Relaxed structures from a DFT study of GeH4 adsorbed on bare Pt(111)

They can include metastable forms and reference structures, such as a clean host or a free molecule. Learned potentials proposed many of the starting structures, and made any amorphous part.

A slab (GeH4Pt64), relaxed in r2SCAN+rVV10 with the first 32 atoms held:
69
Lattice="11.1024 0 0 -5.5512 9.615 0 0 0 24" pbc="T T F"
Pt 0 1.603 5
Pt 2.776 1.603 5
Pt 5.551 1.603 5
Pt 8.327 1.603 5
Pt -1.388 4.006 5
Pt 1.388 4.006 5
Pt 4.163 4.006 5
Pt 6.939 4.006 5
Pt -2.776 6.41 5
Pt 0 6.41 5
Pt 2.776 6.41 5
Pt 5.551 6.41 5
Pt -4.163 8.814 5
Pt -1.388 8.814 5
Pt 1.388 8.814 5
Pt 4.163 8.814 5
Pt 1.388 0.801 7.266
Pt 4.163 0.801 7.266
Pt 6.939 0.801 7.266
Pt 9.715 0.801 7.266
Pt 0 3.205 7.266
Pt 2.776 3.205 7.266
Pt 5.551 3.205 7.266
Pt 8.327 3.205 7.266
Pt -1.388 5.609 7.266
Pt 1.388 5.609 7.266
Pt 4.163 5.609 7.266
Pt 6.939 5.609 7.266
Pt -2.776 8.012 7.266
Pt 0 8.012 7.266
Pt 2.776 8.012 7.266
Pt 5.551 8.012 7.266
Pt 5.567 0.009 9.528
Pt 1.394 2.41 9.496
Pt 4.173 2.434 9.535
Pt 6.928 2.407 9.51
Pt 9.711 2.401 9.499
Pt 0.009 4.809 9.496
Pt 8.323 4.809 9.498
Pt -1.386 7.215 9.49
Pt 1.419 7.204 9.535
Pt 6.914 7.197 9.536
Pt -2.771 9.614 9.49
Pt 2.773 9.603 9.51
Pt 5.552 9.61 9.498
Pt 2.798 4.82 9.588
Pt 5.538 4.828 9.581
Pt 4.175 7.189 9.581
Pt -0.007 1.608 11.792
Pt 2.737 1.566 11.774
Pt 8.341 1.61 11.789
Pt -1.386 3.997 11.792
Pt 1.328 3.971 11.793
Pt 7.004 3.99 11.769
Pt -2.721 6.413 11.789
Pt -0.051 6.393 11.775
Pt -1.39 8.811 11.787
Pt -4.132 8.858 11.79
Pt 4.182 8.877 11.769
Pt 5.567 1.557 11.863
Pt 4.13 3.896 11.947
Pt 2.663 6.434 11.946
Pt 1.358 8.849 11.864
Pt 5.675 6.481 12
H 4.91 2.731 12.978
H 2.042 7.692 12.978
H 6.367 6.894 13.343
Ge 4.12 5.584 13.59
H 4.189 5.624 15.112

A slab (GeH4Pt64), relaxed in r2SCAN+rVV10 with the first 32 atoms held:
69
Lattice="11.1024 0 0 -5.5512 9.615 0 0 0 24" pbc="T T F"
Pt 0 1.603 5
Pt 2.776 1.603 5
Pt 5.551 1.603 5
Pt 8.327 1.603 5
Pt -1.388 4.006 5
Pt 1.388 4.006 5
Pt 4.163 4.006 5
Pt 6.939 4.006 5
Pt -2.776 6.41 5
Pt 0 6.41 5
Pt 2.776 6.41 5
Pt 5.551 6.41 5
Pt -4.163 8.814 5
Pt -1.388 8.814 5
Pt 1.388 8.814 5
Pt 4.163 8.814 5
Pt 1.388 0.801 7.266
Pt 4.163 0.801 7.266
Pt 6.939 0.801 7.266
Pt 9.715 0.801 7.266
Pt 0 3.205 7.266
Pt 2.776 3.205 7.266
Pt 5.551 3.205 7.266
Pt 8.327 3.205 7.266
Pt -1.388 5.609 7.266
Pt 1.388 5.609 7.266
Pt 4.163 5.609 7.266
Pt 6.939 5.609 7.266
Pt -2.776 8.012 7.266
Pt 0 8.012 7.266
Pt 2.776 8.012 7.266
Pt 5.551 8.012 7.266
Pt -1.384 2.402 9.49
Pt 1.402 2.396 9.537
Pt 4.15 2.396 9.537
Pt 6.936 2.402 9.49
Pt -2.775 4.812 9.49
Pt 0.01 4.813 9.518
Pt 2.776 4.8 9.517
Pt 5.541 4.813 9.518
Pt -4.164 7.227 9.537
Pt -1.387 7.227 9.538
Pt 1.382 7.215 9.517
Pt 4.17 7.215 9.518
Pt -5.538 9.607 9.537
Pt -0.013 9.607 9.537
Pt 2.776 9.604 9.518
Pt 2.776 0 9.565
Pt -0.06 1.637 11.776
Pt 5.612 1.638 11.776
Pt 8.327 1.613 11.796
Pt -1.396 4.002 11.796
Pt 1.347 4.035 11.841
Pt 4.204 4.035 11.841
Pt 6.948 4.002 11.796
Pt -2.776 6.341 11.776
Pt 0.005 6.36 11.841
Pt 2.775 6.41 11.775
Pt 5.546 6.36 11.841
Pt 1.433 8.835 11.841
Pt 4.118 8.835 11.841
Pt 2.776 1.645 11.914
Pt -4.201 8.793 11.912
Pt -1.351 8.793 11.914
H 2.776 3.269 12.758
H 0.056 7.981 12.758
H 5.495 7.98 12.757
Ge 2.775 -0.001 13.62
H -2.777 9.614 15.149

A slab (GeH4Pt64), relaxed in rev-vdW-DF2 with the first 32 atoms held:
69
Lattice="11.1835 0 0 -5.5917 9.6852 0 0 0 24.1752" pbc="T T F"
Pt 0 1.615 5.037
Pt 2.796 1.615 5.037
Pt 5.591 1.615 5.037
Pt 8.388 1.615 5.037
Pt -1.398 4.035 5.037
Pt 1.398 4.035 5.037
Pt 4.193 4.035 5.037
Pt 6.99 4.035 5.037
Pt -2.796 6.457 5.037
Pt 0 6.457 5.037
Pt 2.796 6.457 5.037
Pt 5.592 6.457 5.037
Pt -4.193 8.878 5.037
Pt -1.398 8.878 5.037
Pt 1.398 8.878 5.037
Pt 4.193 8.878 5.037
Pt 1.398 0.807 7.319
Pt 4.193 0.807 7.319
Pt 6.99 0.807 7.319
Pt 9.786 0.807 7.319
Pt 0 3.228 7.319
Pt 2.796 3.228 7.319
Pt 5.592 3.228 7.319
Pt 8.388 3.228 7.319
Pt -1.398 5.65 7.319
Pt 1.398 5.65 7.319
Pt 4.193 5.65 7.319
Pt 6.99 5.65 7.319
Pt -2.796 8.07 7.319
Pt 0 8.07 7.319
Pt 2.796 8.07 7.319
Pt 5.592 8.07 7.319
Pt 2.796 0 9.629
Pt -1.396 2.42 9.56
Pt 1.41 2.414 9.604
Pt 4.182 2.414 9.604
Pt 6.987 2.42 9.56
Pt -2.796 4.845 9.561
Pt 0.009 4.848 9.585
Pt 2.796 4.835 9.586
Pt 5.583 4.848 9.585
Pt -4.194 7.278 9.604
Pt -1.398 7.278 9.604
Pt 1.392 7.267 9.586
Pt 4.2 7.267 9.587
Pt -5.58 9.678 9.604
Pt -0.012 9.678 9.604
Pt 2.796 9.675 9.585
Pt -0.059 1.648 11.86
Pt 5.65 1.648 11.86
Pt 8.387 1.624 11.879
Pt -1.407 4.03 11.879
Pt 6.998 4.03 11.879
Pt 1.356 4.065 11.921
Pt 4.236 4.065 11.921
Pt -2.796 6.389 11.86
Pt 0.004 6.406 11.921
Pt 5.587 6.405 11.921
Pt 2.796 6.456 11.86
Pt 1.444 8.9 11.921
Pt 4.147 8.9 11.921
Pt 2.796 1.658 11.986
Pt -4.232 8.856 11.986
Pt -1.36 8.856 11.985
H 2.796 3.291 12.845
H 0.055 8.04 12.845
H 5.536 8.039 12.845
Ge 2.796 0 13.715
H 2.796 0 15.263

A slab (GeH4Pt64), relaxed in vdW-DF2 with the first 32 atoms held:
69
Lattice="11.6431 0 0 -5.8215 10.0832 0 0 0 25.1688" pbc="T T F"
Pt 0 1.681 5.244
Pt 2.911 1.681 5.244
Pt 5.821 1.681 5.244
Pt 8.732 1.681 5.244
Pt -1.456 4.201 5.244
Pt 1.456 4.201 5.244
Pt 4.366 4.201 5.244
Pt 7.277 4.201 5.244
Pt -2.911 6.722 5.244
Pt 0 6.722 5.244
Pt 2.911 6.722 5.244
Pt 5.821 6.722 5.244
Pt -4.366 9.243 5.244
Pt -1.456 9.243 5.244
Pt 1.456 9.243 5.244
Pt 4.366 9.243 5.244
Pt 1.456 0.84 7.62
Pt 4.366 0.84 7.62
Pt 7.277 0.84 7.62
Pt 10.188 0.84 7.62
Pt 0 3.361 7.62
Pt 2.911 3.361 7.62
Pt 5.821 3.361 7.62
Pt 8.732 3.361 7.62
Pt -1.456 5.882 7.62
Pt 1.456 5.882 7.62
Pt 4.366 5.882 7.62
Pt 7.277 5.882 7.62
Pt -2.911 8.402 7.62
Pt 0 8.402 7.62
Pt 2.911 8.402 7.62
Pt 5.821 8.402 7.62
Pt -1.45 2.517 9.943
Pt 7.271 2.517 9.943
Pt -2.911 5.048 9.943
Pt 2.911 0 10.036
Pt 1.476 2.506 10.007
Pt 4.345 2.506 10.007
Pt 0.012 5.049 9.976
Pt 2.911 5.029 9.979
Pt 5.809 5.049 9.976
Pt -4.364 7.587 10.007
Pt -1.457 7.587 10.007
Pt 1.444 7.569 9.979
Pt 4.377 7.569 9.979
Pt -5.799 10.072 10.007
Pt -0.023 10.072 10.007
Pt 2.911 10.069 9.976
Pt -0.081 1.727 12.345
Pt 5.902 1.727 12.345
Pt -2.911 6.629 12.345
Pt 2.911 6.722 12.339
Pt 8.732 1.695 12.378
Pt -1.468 4.194 12.378
Pt 1.395 4.237 12.43
Pt 4.426 4.237 12.43
Pt 7.29 4.194 12.378
Pt 0.001 6.652 12.43
Pt 5.821 6.652 12.43
Pt 1.516 9.277 12.43
Pt 4.305 9.277 12.43
Pt 2.911 1.726 12.531
Pt -4.406 9.22 12.531
Pt -1.416 9.22 12.531
H 2.911 3.443 13.268
H 0.071 8.362 13.268
H 5.75 8.362 13.268
Ge 2.911 0 14.27
H 2.911 0 15.831

A slab (GeH4Pt64), relaxed in RPBE with the first 32 atoms held:
69
Lattice="11.2922 0 0 -5.6461 9.7794 0 0 0 24.4104" pbc="T T F"
Pt 0 1.63 5.085
Pt 2.824 1.63 5.085
Pt 5.646 1.63 5.085
Pt 8.469 1.63 5.085
Pt -1.412 4.074 5.085
Pt 1.412 4.074 5.085
Pt 4.234 4.074 5.085
Pt 7.058 4.074 5.085
Pt -2.824 6.52 5.085
Pt 0 6.52 5.085
Pt 2.823 6.52 5.085
Pt 5.646 6.52 5.085
Pt -4.234 8.965 5.085
Pt -1.412 8.965 5.085
Pt 1.412 8.965 5.085
Pt 4.234 8.965 5.085
Pt 1.412 0.815 7.39
Pt 4.234 0.815 7.39
Pt 7.058 0.815 7.39
Pt 9.881 0.815 7.39
Pt 0 3.26 7.39
Pt 2.823 3.26 7.39
Pt 5.646 3.26 7.39
Pt 8.469 3.26 7.39
Pt -1.412 5.705 7.39
Pt 1.412 5.705 7.39
Pt 4.234 5.705 7.39
Pt 7.058 5.705 7.39
Pt -2.824 8.149 7.39
Pt 0 8.149 7.39
Pt 2.823 8.149 7.39
Pt 5.646 8.149 7.39
Pt 2.823 0 9.728
Pt -1.408 2.443 9.65
Pt 1.426 2.436 9.698
Pt 4.22 2.436 9.698
Pt 7.054 2.443 9.65
Pt -2.823 4.894 9.65
Pt 0.011 4.896 9.678
Pt 2.823 4.882 9.677
Pt 5.636 4.896 9.678
Pt 1.405 7.338 9.677
Pt 4.241 7.338 9.677
Pt -4.234 7.351 9.699
Pt -1.412 7.351 9.698
Pt -5.631 9.771 9.698
Pt -0.015 9.771 9.698
Pt 2.823 9.767 9.678
Pt 8.469 1.639 11.993
Pt -0.065 1.668 11.974
Pt 5.711 1.668 11.974
Pt -1.42 4.07 11.993
Pt 1.37 4.105 12.042
Pt 4.276 4.105 12.042
Pt 7.065 4.07 11.993
Pt -2.823 6.445 11.974
Pt 0.005 6.468 12.042
Pt 2.823 6.519 11.975
Pt 5.641 6.468 12.042
Pt 1.458 8.986 12.042
Pt 4.187 8.986 12.042
Pt 2.823 1.675 12.123
Pt -4.274 8.942 12.123
Pt -1.372 8.942 12.123
H 2.823 3.328 12.942
H 0.06 8.116 12.942
H 5.586 8.115 12.942
Ge 2.823 0 13.853
H 2.823 -0.001 15.405
